Relaxed structures from a DFT study of these cases:
- a C dangling bond (backed by three Si) with B in place of the C near the interface of SiO2 on the polar faces of 4H-SiC
- a C dangling bond (backed by three Si) near the interface of SiO2 on the polar faces of 4H-SiC

They can include metastable forms and reference structures, such as a clean host or a free molecule. Learned potentials proposed many of the starting structures, and made any amorphous part.

A periodic cell (C91H7O63Si120, charge +1), relaxed in HSE06:
281
Lattice="11.0972 0 0 -0.4268 11.089 0 -0.8096 0.6209 25.9901" pbc="T T T"
C 4.065 4.644 0.496
C 3.173 7.627 0.627
C 7.975 1.048 0.732
C 4.95 1.631 0.654
C 0.976 5.308 0.724
C 6.158 6.869 0.701
C 8.275 9.036 0.704
C 10.856 0.117 0.775
C 10.022 3.047 0.796
C 7.039 3.891 0.777
C 9.19 6.071 0.805
C 0.186 8.293 0.808
C 5.308 9.822 0.786
C 2.325 10.558 0.771
C 1.931 2.383 1.108
Si 3.711 2.923 1.224
Si 2.757 5.859 1.177
Si 5.75 5.139 1.292
Si 4.88 8.089 1.336
Si 7.038 10.327 1.278
Si 1.451 0.591 1.422
Si 6.616 2.177 1.357
Si 0.569 3.624 1.416
Si 8.738 4.328 1.395
Si -0.227 6.593 1.443
Si 7.856 7.325 1.351
Si 1.899 8.809 1.352
Si 9.98 9.494 1.384
Si 4.042 11.042 1.376
Si 9.636 1.365 1.511
C 2.75 5.842 3.124
C 6.595 2.15 3.237
C 3.594 2.89 3.174
C 5.725 5.112 3.189
C 7.874 7.319 3.232
C 4.877 8.073 3.217
C 1.906 8.802 3.236
C 7.035 10.314 3.193
C 4.035 11.036 3.247
C 1.467 0.664 3.298
C 9.601 1.387 3.339
C 0.618 3.609 3.296
C 8.733 4.358 3.263
C -0.222 6.573 3.292
C 9.997 9.519 3.262
Si 5.327 3.392 3.844
Si 2.338 4.139 3.84
Si 4.448 6.344 3.828
Si 6.591 8.572 3.84
Si 6.173 0.426 3.87
Si 3.189 1.165 3.879
Si 0.199 1.891 3.944
Si 8.298 2.635 3.899
Si 10.428 4.858 3.906
Si 7.436 5.598 3.858
Si 1.497 7.071 3.86
Si 9.576 7.803 3.895
Si 3.608 9.303 3.874
Si 0.61 10.001 3.898
Si 8.722 10.748 3.908
C 5.306 3.378 5.736
C 2.342 4.126 5.737
C 7.439 5.594 5.742
C 4.451 6.343 5.724
C 1.493 7.072 5.747
C 6.589 8.565 5.733
C 6.168 0.415 5.754
C 3.183 1.171 5.766
C 0.198 1.896 5.805
C 8.294 2.631 5.771
C 10.44 4.849 5.774
C 9.582 7.806 5.77
C 3.606 9.303 5.76
C 0.619 10.027 5.78
C 8.722 10.753 5.781
Si 1.479 0.665 6.415
Si 9.573 1.393 6.395
Si 6.583 2.133 6.381
Si 3.61 2.892 6.396
Si 0.637 3.63 6.391
Si 8.722 4.36 6.379
Si 5.726 5.114 6.362
Si 2.763 5.846 6.391
Si -0.217 6.581 6.378
Si 7.861 7.327 6.367
Si 4.885 8.066 6.375
Si 1.909 8.795 6.398
Si 10.005 9.529 6.408
Si 7.013 10.275 6.402
Si 4.038 11.022 6.4
C 8.729 4.358 8.248
C 5.723 5.111 8.238
C -0.213 6.582 8.245
C 7.859 7.333 8.235
C 1.477 0.67 8.294
C 9.574 1.391 8.258
C 6.577 2.127 8.256
C 3.612 2.886 8.284
C 0.643 3.629 8.259
C 2.758 5.842 8.279
C 4.885 8.064 8.263
C 1.906 8.797 8.279
C 10.009 9.535 8.283
C 7.012 10.28 8.286
C 4.033 11.021 8.287
Si 6.989 3.858 8.837
Si 9.161 6.116 8.827
Si 7.871 0.918 8.92
Si 4.881 1.652 8.945
Si 1.908 2.402 8.93
Si 10.038 3.106 8.853
Si 4.032 4.609 8.922
Si 1.051 5.348 8.916
Si 6.162 6.832 8.891
Si 3.188 7.566 8.921
Si 0.196 8.301 8.906
Si 8.293 9.046 8.908
Si 5.307 9.783 8.927
Si 2.331 10.522 8.921
Si -0.667 11.266 8.914
C 10.05 3.093 10.707
C 6.98 3.848 10.682
C 9.16 6.121 10.669
C 7.875 0.923 10.823
C 1.906 2.41 10.828
C 4.036 4.609 10.82
C 1.05 5.343 10.817
C 6.163 6.83 10.781
C 3.191 7.568 10.819
C 0.192 8.295 10.789
C 8.293 9.045 10.795
C 5.307 9.784 10.824
C 2.325 10.524 10.802
C -0.671 11.275 10.797
C 4.877 1.65 10.866
Si 8.73 4.354 11.092
Si 1.469 0.675 11.409
Si 5.77 5.093 11.39
Si -0.26 6.561 11.399
Si 7.88 7.298 11.389
Si 1.895 8.799 11.42
Si 10.011 9.542 11.397
Si 7.017 10.28 11.442
Si 9.584 1.426 11.457
Si 6.603 2.165 11.453
Si 3.599 2.902 11.503
Si 0.601 3.622 11.46
Si 2.762 5.843 11.456
Si 4.899 8.06 11.467
Si 4.02 10.998 11.483
C 8.736 4.337 12.813
C 1.473 0.677 13.262
C 5.816 5.08 13.265
C -0.288 6.53 13.294
C 7.898 7.267 13.279
C 1.875 8.795 13.29
C 10.014 9.557 13.261
C 7.017 10.28 13.325
C 9.58 1.452 13.426
C 6.618 2.177 13.379
C 0.561 3.625 13.406
C 2.782 5.858 13.354
C 4.917 8.054 13.402
C 4.017 10.979 13.4
C 3.579 2.921 13.458
Si 10.19 4.791 13.843
Si 7.636 5.435 13.79
Si 9.593 7.813 13.844
Si 8.353 2.881 13.873
Si 4.553 6.296 13.921
Si 1.418 7.07 13.893
Si 0.615 10.045 13.882
Si 8.726 10.774 13.928
Si 6.166 0.429 13.966
Si 3.158 1.147 13.96
Si 0.222 1.872 13.992
Si 5.346 3.414 13.959
Si 2.243 4.196 14.04
Si 6.662 8.525 13.959
Si 3.552 9.213 14.033
C 8.717 4.406 15.129
H 1.258 7.141 15.34
O 4.79 6.159 15.546
O 9.537 7.943 15.472
O 0.668 10.214 15.524
O 6.058 0.445 15.579
O 2.948 1.028 15.588
O 0.423 1.656 15.649
O 5.508 3.628 15.587
O 6.991 8.56 15.586
O 3.319 8.935 15.647
O 8.733 10.511 15.555
O 1.985 4.484 15.653
Si 8.486 9.002 16.123
Si 1.525 0.543 16.214
H 8.7 4.447 16.214
Si 5.177 4.911 16.516
Si 6.213 0.75 17.144
H 10.395 1.765 17.092
Si 2.391 5.134 17.089
O 2.434 6.748 17.084
Si 3.067 8.243 17.108
O 7.444 1.775 17.322
O 3.87 4.568 17.398
O 4.881 1.462 17.745
O 6.26 5.273 17.652
O 8.748 8.947 17.689
O 4.523 8.187 17.791
O 1.218 11.493 17.814
O 6.058 10.407 17.859
O 10.011 1.549 17.95
O 2.07 9.095 18.057
O 1.498 4.586 18.321
Si 8.6 2.162 18.379
O 8.707 3.783 18.503
Si 5.568 9.068 18.632
O 8.941 6.483 18.708
Si 8.381 7.988 18.931
Si 1.47 10.319 18.928
O 6.771 8.072 19.037
Si 4.543 2.218 19.141
Si 5.865 5.038 19.246
O 2.981 2.602 19.275
O 5.467 3.487 19.419
Si 8.682 5.076 19.478
Si 1.876 3.708 19.641
O 0.06 10.024 19.65
H 4.817 5.939 19.718
O 8.166 1.471 19.779
O 4.857 9.555 19.984
O 7.209 5.229 20.128
O 0.522 3.009 20.189
O 2.502 10.655 20.154
O 4.948 1.164 20.288
O 9.039 8.596 20.261
O 9.772 4.853 20.645
Si 4.05 10.762 20.657
Si 10.082 9.695 20.804
O 2.429 4.656 20.868
Si 8.669 1.17 21.273
Si -0.523 3.601 21.284
O 9.239 10.98 21.311
O 9.538 2.462 21.744
O 1.066 6.708 21.761
O -0.243 9.025 22.066
O 7.346 0.943 22.209
Si 1.649 5.247 22.159
O 4.514 10.672 22.213
O 0.404 4.23 22.482
Si 0.204 7.65 22.749
Si 5.618 11.521 23.048
O 9.989 6.8 23.222
O 2.533 5.491 23.502
O 5.202 1.547 23.841
O 1.152 7.943 24.041
O 8.834 4.47 24.128
O 4.146 3.707 24.245
O 9.781 2.042 24.345
O 5.081 6.005 24.314
O 3.939 8.198 24.279
O 6.685 8.252 24.297
O 6.163 10.657 24.294
O 2.594 1.629 24.428
O 2.402 10.143 24.358
O 8.712 10.388 24.357
O 0.004 11.239 24.352
Si 9.6 5.884 24.478
Si 3.688 5.183 24.586
Si 4.08 2.209 24.752
Si 5.322 7.527 24.821
Si 2.445 8.579 24.763
Si 7.313 9.683 24.836
Si 1.499 11.334 24.917
Si 9.638 11.632 24.893
Si 8.805 3.126 25.054
O 7.458 2.148 25.349
O -0.096 5.65 25.313
O 8.571 6.773 25.369
H 6.259 4.499 25.673
H -0.643 8.867 25.704
H 4.47 10.457 25.684

A periodic cell (BC90H7O63Si120, charge -2), relaxed in r2SCAN:
281
Lattice="11.0972 0 0 -0.4268 11.089 0 -0.8096 0.6209 25.9901" pbc="T T T"
B 1.886 2.36 0.504
C 4.084 4.658 0.511
C 4.971 1.619 0.626
C 3.166 7.612 0.637
C 0.958 5.328 0.732
C 6.161 6.866 0.708
C 8.269 9.022 0.709
C 10.828 0.093 0.763
C 7.965 1.041 0.752
C 9.979 3.065 0.783
C 7.023 3.895 0.793
C 9.171 6.066 0.823
C 0.176 8.293 0.812
C 5.304 9.809 0.79
C 2.325 10.529 0.761
Si 3.572 2.869 1.148
Si 2.749 5.833 1.161
Si 1.476 0.718 1.307
Si 6.593 2.171 1.343
Si 0.65 3.532 1.288
Si 5.729 5.131 1.297
Si 4.871 8.082 1.33
Si 1.897 8.819 1.337
Si 7.032 10.325 1.268
Si 4.024 11.048 1.341
Si 8.732 4.31 1.392
Si -0.228 6.587 1.432
Si 7.849 7.322 1.354
Si 9.979 9.506 1.374
Si 9.649 1.369 1.482
C 2.75 5.837 3.129
C 6.595 2.152 3.242
C 3.638 2.899 3.169
C 0.611 3.616 3.25
C 5.731 5.114 3.206
C 7.873 7.319 3.244
C 4.875 8.07 3.222
C 1.902 8.797 3.237
C 7.033 10.311 3.198
C 4.034 11.036 3.237
C 1.465 0.646 3.264
C 9.605 1.388 3.329
C 8.732 4.357 3.273
C -0.229 6.572 3.294
C 9.997 9.517 3.266
Si 6.165 0.432 3.848
Si 3.173 1.186 3.823
Si 5.301 3.383 3.833
Si 2.338 4.105 3.787
Si 4.443 6.335 3.816
Si 1.495 7.065 3.839
Si 6.589 8.571 3.83
Si 0.228 1.898 3.887
Si 8.301 2.63 3.879
Si 10.454 4.832 3.876
Si 7.437 5.591 3.851
Si 9.582 7.804 3.884
Si 3.601 9.31 3.85
Si 0.621 10.032 3.868
Si 8.73 10.754 3.886
C 2.344 4.122 5.732
C 4.454 6.341 5.735
C 6.589 8.565 5.742
C 6.17 0.417 5.757
C 3.186 1.17 5.757
C 0.202 1.896 5.79
C 8.3 2.631 5.774
C 5.322 3.382 5.756
C 10.44 4.851 5.776
C 7.442 5.597 5.755
C 1.492 7.068 5.751
C 9.582 7.806 5.778
C 3.606 9.302 5.761
C 0.62 10.019 5.784
C 8.725 10.754 5.782
Si 1.483 0.666 6.384
Si 9.585 1.396 6.374
Si 6.589 2.14 6.37
Si 3.614 2.891 6.368
Si 0.641 3.626 6.364
Si 8.73 4.361 6.366
Si 5.731 5.108 6.357
Si 2.76 5.836 6.37
Si -0.218 6.575 6.365
Si 7.865 7.326 6.359
Si 4.882 8.066 6.362
Si 1.904 8.794 6.38
Si 10.012 9.53 6.393
Si 7.016 10.279 6.386
Si 4.034 11.028 6.377
C 7.863 7.334 8.247
C 1.48 0.67 8.294
C 9.579 1.392 8.262
C 6.584 2.127 8.268
C 3.615 2.886 8.289
C 0.645 3.628 8.262
C 8.731 4.358 8.259
C 5.728 5.114 8.254
C 2.76 5.842 8.285
C -0.212 6.583 8.255
C 4.887 8.065 8.272
C 1.909 8.796 8.286
C 10.011 9.536 8.291
C 7.015 10.281 8.292
C 4.035 11.021 8.291
Si 10.041 3.107 8.848
Si 6.993 3.859 8.838
Si 9.163 6.115 8.828
Si 7.876 0.919 8.912
Si 4.883 1.653 8.933
Si 1.911 2.401 8.917
Si 4.034 4.608 8.914
Si 1.054 5.346 8.906
Si 6.164 6.833 8.888
Si 3.189 7.566 8.914
Si 0.199 8.302 8.9
Si 8.297 9.048 8.903
Si 5.309 9.786 8.917
Si 2.332 10.524 8.911
Si -0.662 11.268 8.904
C 10.052 3.097 10.72
C 6.985 3.85 10.698
C 9.162 6.121 10.686
C 7.88 0.924 10.835
C 1.909 2.41 10.837
C 4.038 4.611 10.833
C 1.052 5.345 10.829
C 6.166 6.832 10.796
C 3.193 7.569 10.831
C 0.194 8.297 10.801
C 8.296 9.047 10.808
C 5.31 9.786 10.834
C 2.328 10.526 10.811
C -0.666 11.276 10.808
C 4.881 1.652 10.876
Si 8.733 4.356 11.108
Si 1.474 0.677 11.413
Si 5.771 5.094 11.395
Si -0.257 6.563 11.402
Si 7.882 7.301 11.394
Si 1.898 8.801 11.424
Si 10.014 9.545 11.402
Si 7.021 10.281 11.445
Si 9.589 1.427 11.454
Si 6.606 2.165 11.454
Si 3.601 2.902 11.501
Si 0.605 3.623 11.458
Si 2.765 5.845 11.459
Si 4.902 8.062 11.466
Si 4.022 11 11.481
C 8.739 4.34 12.837
C 1.478 0.679 13.277
C 5.816 5.082 13.282
C -0.285 6.536 13.312
C 7.901 7.273 13.299
C 1.879 8.799 13.306
C 10.017 9.561 13.279
C 7.021 10.282 13.341
C 9.586 1.454 13.445
C 6.62 2.178 13.396
C 0.566 3.628 13.423
C 2.784 5.861 13.373
C 4.919 8.057 13.418
C 4.021 10.982 13.411
C 3.583 2.922 13.476
Si 7.637 5.44 13.81
Si 8.356 2.881 13.893
Si 10.196 4.795 13.863
Si 4.555 6.301 13.933
Si 1.421 7.075 13.908
Si 9.596 7.817 13.861
Si 0.619 10.047 13.897
Si 8.73 10.78 13.941
Si 6.169 0.43 13.974
Si 3.164 1.148 13.972
Si 0.228 1.876 14.002
Si 5.349 3.414 13.972
Si 6.662 8.529 13.974
Si 3.558 9.219 14.041
Si 2.248 4.197 14.053
C 8.72 4.409 15.163
H 1.261 7.15 15.355
O 9.537 7.95 15.495
O 0.671 10.215 15.548
O 6.055 0.435 15.593
O 2.961 1.026 15.607
O 5.512 3.626 15.608
O 4.793 6.167 15.566
O 6.986 8.568 15.612
O 8.733 10.523 15.577
O 0.435 1.664 15.668
O 1.995 4.483 15.675
O 3.331 8.948 15.664
Si 8.484 9.012 16.145
Si 1.535 0.547 16.237
H 8.699 4.449 16.249
Si 5.189 4.917 16.532
H 10.396 1.771 17.082
Si 2.401 5.135 17.112
O 2.449 6.753 17.107
Si 3.086 8.25 17.123
Si 6.218 0.754 17.155
O 7.446 1.79 17.317
O 3.883 4.572 17.421
O 6.278 5.288 17.662
O 8.751 8.965 17.712
O 4.88 1.462 17.75
O 4.549 8.182 17.795
O 1.231 11.505 17.838
O 10.014 1.54 17.94
O 6.077 10.411 17.875
O 2.1 9.11 18.077
O 1.502 4.589 18.338
Si 8.605 2.154 18.39
O 8.716 3.778 18.52
O 8.945 6.487 18.698
Si 5.576 9.075 18.654
Si 8.391 7.994 18.952
Si 1.484 10.328 18.958
O 6.778 8.074 19.057
Si 4.554 2.218 19.155
O 2.995 2.615 19.282
Si 5.888 5.04 19.26
O 5.497 3.484 19.409
Si 8.708 5.081 19.491
O 0.068 10.006 19.647
Si 1.883 3.716 19.673
H 4.834 5.933 19.729
O 8.163 1.436 19.767
O 4.842 9.56 19.99
O 7.231 5.238 20.14
O 0.526 3.003 20.191
O 2.508 10.677 20.181
O 4.97 1.164 20.293
O 9.05 8.595 20.28
O 9.814 4.879 20.635
Si 4.06 10.773 20.703
Si -0.994 9.69 20.834
O 2.435 4.665 20.885
Si 8.674 1.164 21.281
Si -0.51 3.611 21.303
O 9.275 10.997 21.295
O 9.512 2.49 21.694
O 1.027 6.69 21.757
O -0.222 9.017 22.075
O 7.356 0.91 22.186
Si 1.655 5.255 22.202
O 4.532 10.678 22.24
O 0.417 4.215 22.493
Si 0.181 7.626 22.782
Si 5.637 11.546 23.089
O 9.93 6.806 23.197
O 2.547 5.534 23.505
O 5.272 1.643 23.786
O 1.144 7.899 24.047
O 8.849 4.455 24.086
O 4.104 3.713 24.215
O 2.718 1.503 24.26
O 9.678 1.994 24.266
O 5.074 6.001 24.307
O 3.928 8.194 24.28
O 6.656 8.268 24.271
O 2.337 10.102 24.34
O 8.715 10.359 24.333
O 6.17 10.677 24.321
O -0.007 11.245 24.315
Si 9.562 5.889 24.486
Si 3.672 5.178 24.638
Si 4.09 2.21 24.739
Si 5.312 7.518 24.832
Si 2.428 8.565 24.786
Si 7.32 9.676 24.849
Si 1.489 11.356 24.915
Si 9.636 11.636 24.899
Si 8.798 3.118 25.054
O 7.422 2.152 25.341
O -0.12 5.79 25.282
O 8.474 6.738 25.352
H 6.25 4.503 25.688
H -0.653 8.869 25.706
H 4.456 10.438 25.687

A periodic cell (BC90H7O63Si120, charge -1, net moment 1 μB), relaxed in r2SCAN:
281
Lattice="11.0972 0 0 -0.4268 11.089 0 -0.8096 0.6209 25.9901" pbc="T T T"
C 4.09 4.663 0.501
C 4.978 1.621 0.633
C 3.171 7.613 0.627
C 7.968 1.039 0.741
B 1.893 2.373 0.672
C 0.956 5.338 0.726
C 6.163 6.869 0.698
C 8.27 9.024 0.701
C 10.828 0.09 0.762
C 9.975 3.068 0.78
C 7.024 3.896 0.784
C 9.173 6.071 0.816
C 0.176 8.297 0.805
C 5.305 9.811 0.782
C 2.327 10.52 0.757
Si 3.646 2.897 1.181
Si 2.751 5.841 1.159
Si 1.459 0.648 1.345
Si 6.607 2.172 1.344
Si 0.599 3.586 1.333
Si 5.738 5.139 1.291
Si 7.85 7.325 1.349
Si 4.875 8.083 1.326
Si 1.898 8.807 1.337
Si 7.033 10.324 1.265
Si 4.031 11.044 1.347
Si 8.725 4.32 1.389
Si -0.233 6.596 1.429
Si 9.973 9.499 1.373
Si 9.644 1.369 1.482
C 2.75 5.839 3.122
C 6.598 2.152 3.237
C 3.634 2.899 3.162
C 5.73 5.115 3.197
C 7.873 7.32 3.236
C 4.877 8.07 3.215
C 1.903 8.797 3.232
C 7.034 10.311 3.191
C 4.035 11.035 3.235
C 1.466 0.65 3.264
C 9.604 1.389 3.325
C 0.61 3.616 3.257
C 8.732 4.359 3.266
C -0.227 6.574 3.288
C 9.997 9.518 3.261
Si 3.179 1.182 3.833
Si 5.309 3.386 3.836
Si 2.339 4.114 3.795
Si 4.445 6.338 3.816
Si 1.496 7.066 3.842
Si 6.589 8.572 3.83
Si 6.169 0.431 3.851
Si 0.22 1.897 3.898
Si 8.302 2.632 3.882
Si 10.447 4.841 3.883
Si 7.436 5.595 3.852
Si 9.58 7.804 3.885
Si 3.604 9.308 3.854
Si 0.619 10.024 3.874
Si 8.728 10.753 3.889
C 5.318 3.382 5.747
C 2.343 4.123 5.727
C 7.441 5.597 5.749
C 4.453 6.342 5.729
C 1.492 7.07 5.747
C 6.589 8.565 5.737
C 6.17 0.417 5.753
C 3.185 1.172 5.754
C 0.202 1.896 5.788
C 8.299 2.632 5.771
C 10.44 4.851 5.772
C 9.583 7.807 5.773
C 3.606 9.303 5.758
C 0.62 10.023 5.778
C 8.725 10.755 5.778
Si 1.482 0.668 6.391
Si 9.583 1.396 6.378
Si 6.587 2.139 6.372
Si 3.613 2.892 6.374
Si 0.641 3.627 6.37
Si 8.728 4.362 6.369
Si 5.729 5.111 6.358
Si 2.761 5.839 6.373
Si -0.217 6.577 6.368
Si 7.864 7.328 6.36
Si 4.883 8.066 6.365
Si 1.906 8.795 6.384
Si 10.011 9.531 6.395
Si 7.015 10.279 6.389
Si 4.035 11.027 6.381
C 5.727 5.114 8.248
C 7.862 7.334 8.243
C 1.48 0.671 8.292
C 9.578 1.393 8.259
C 6.583 2.128 8.263
C 3.614 2.887 8.285
C 0.645 3.629 8.259
C 8.731 4.359 8.254
C 2.759 5.842 8.281
C -0.212 6.584 8.251
C 4.886 8.065 8.268
C 1.908 8.797 8.282
C 10.011 9.537 8.287
C 7.015 10.281 8.289
C 4.035 11.022 8.287
Si 6.993 3.86 8.839
Si 9.163 6.116 8.829
Si 7.876 0.92 8.914
Si 4.883 1.654 8.935
Si 1.911 2.402 8.921
Si 10.04 3.108 8.85
Si 4.034 4.609 8.916
Si 1.053 5.347 8.909
Si 6.164 6.833 8.889
Si 3.189 7.566 8.915
Si 0.198 8.303 8.902
Si 8.297 9.048 8.904
Si 5.309 9.786 8.92
Si 2.332 10.524 8.913
Si -0.663 11.268 8.907
C 10.051 3.097 10.717
C 6.985 3.851 10.695
C 9.162 6.122 10.683
C 7.879 0.924 10.831
C 1.908 2.411 10.835
C 4.038 4.611 10.83
C 1.052 5.345 10.826
C 6.166 6.832 10.792
C 3.193 7.569 10.828
C 0.194 8.298 10.798
C 8.296 9.047 10.805
C 5.31 9.786 10.831
C 2.327 10.526 10.808
C -0.667 11.276 10.805
C 4.88 1.652 10.872
Si 8.732 4.356 11.11
Si 1.473 0.677 11.414
Si 5.771 5.094 11.395
Si -0.257 6.564 11.403
Si 7.882 7.302 11.395
Si 1.897 8.802 11.424
Si 10.014 9.545 11.403
Si 7.02 10.282 11.446
Si 9.588 1.428 11.457
Si 6.606 2.166 11.455
Si 3.601 2.903 11.503
Si 0.605 3.623 11.46
Si 2.764 5.845 11.46
Si 4.901 8.062 11.468
Si 4.022 11 11.482
C 8.739 4.341 12.836
C 1.477 0.679 13.275
C 5.815 5.082 13.28
C -0.285 6.536 13.31
C 7.9 7.273 13.297
C 1.878 8.799 13.303
C 10.016 9.561 13.277
C 7.021 10.282 13.339
C 9.585 1.455 13.442
C 6.62 2.178 13.393
C 0.565 3.628 13.42
C 2.783 5.861 13.37
C 4.919 8.057 13.416
C 4.02 10.982 13.409
C 3.583 2.922 13.472
Si 7.636 5.44 13.81
Si 8.355 2.881 13.893
Si 10.195 4.795 13.863
Si 4.554 6.3 13.933
Si 1.421 7.075 13.907
Si 9.596 7.818 13.861
Si 0.618 10.047 13.897
Si 8.729 10.78 13.941
Si 6.169 0.43 13.973
Si 3.164 1.148 13.971
Si 0.226 1.876 14.003
Si 5.348 3.414 13.972
Si 6.662 8.529 13.975
Si 3.557 9.218 14.041
Si 2.247 4.197 14.053
C 8.719 4.41 15.162
H 1.262 7.15 15.354
O 9.537 7.951 15.494
O 0.672 10.215 15.546
O 6.055 0.435 15.591
O 2.96 1.028 15.605
O 5.51 3.625 15.607
O 4.791 6.165 15.565
O 6.987 8.568 15.611
O 8.733 10.524 15.576
O 0.433 1.663 15.667
O 1.995 4.481 15.672
O 3.328 8.945 15.661
Si 8.485 9.013 16.145
Si 1.534 0.547 16.234
H 8.698 4.451 16.248
Si 5.186 4.915 16.532
H 10.394 1.755 17.092
Si 2.399 5.132 17.11
O 2.444 6.75 17.106
Si 3.083 8.246 17.12
Si 6.218 0.75 17.153
O 7.443 1.789 17.32
O 3.881 4.569 17.422
O 6.277 5.283 17.661
O 8.753 8.964 17.712
O 4.879 1.456 17.751
O 4.548 8.176 17.788
O 1.229 11.506 17.835
O 6.079 10.408 17.873
O 10.01 1.529 17.95
O 2.099 9.108 18.075
O 1.5 4.582 18.337
Si 8.603 2.154 18.389
O 8.723 3.777 18.518
Si 5.577 9.068 18.644
O 8.949 6.484 18.7
Si 8.392 7.991 18.949
Si 1.481 10.326 18.951
O 6.779 8.068 19.053
Si 4.555 2.215 19.154
O 2.994 2.607 19.287
Si 5.887 5.037 19.259
O 5.495 3.481 19.413
Si 8.707 5.079 19.488
O 0.064 10.01 19.646
Si 1.883 3.709 19.667
H 4.834 5.931 19.731
O 8.157 1.45 19.775
O 4.841 9.552 19.982
O 7.231 5.232 20.139
O 0.527 2.999 20.199
O 2.504 10.672 20.179
O 4.97 1.159 20.295
O 9.049 8.59 20.281
O 9.809 4.873 20.641
Si 4.058 10.764 20.687
Si -1 9.693 20.825
O 2.434 4.661 20.883
Si 8.67 1.167 21.281
Si -0.512 3.607 21.303
O 9.263 10.994 21.299
O 9.518 2.483 21.717
O 1.04 6.698 21.756
O -0.224 9.027 22.075
O 7.353 0.921 22.2
Si 1.655 5.256 22.19
O 4.53 10.662 22.229
O 0.415 4.221 22.497
Si 0.187 7.636 22.77
Si 5.627 11.533 23.075
O 9.944 6.808 23.197
O 2.546 5.529 23.505
O 5.232 1.605 23.793
O 1.141 7.909 24.048
O 8.837 4.462 24.087
O 4.106 3.708 24.223
O 2.658 1.555 24.343
O 9.728 2.022 24.304
O 5.09 5.998 24.299
O 3.933 8.185 24.271
O 6.668 8.263 24.267
O 2.367 10.108 24.324
O 8.709 10.373 24.326
O 6.162 10.671 24.316
O -0.003 11.247 24.332
Si 9.572 5.888 24.475
Si 3.687 5.185 24.618
Si 4.087 2.208 24.748
Si 5.322 7.518 24.821
Si 2.436 8.562 24.773
Si 7.317 9.678 24.84
Si 1.497 11.327 24.913
Si 9.631 11.632 24.895
Si 8.789 3.128 25.048
O 7.426 2.15 25.327
O -0.111 5.725 25.281
O 8.509 6.757 25.351
H 6.252 4.504 25.68
H -0.653 8.868 25.699
H 4.46 10.442 25.68
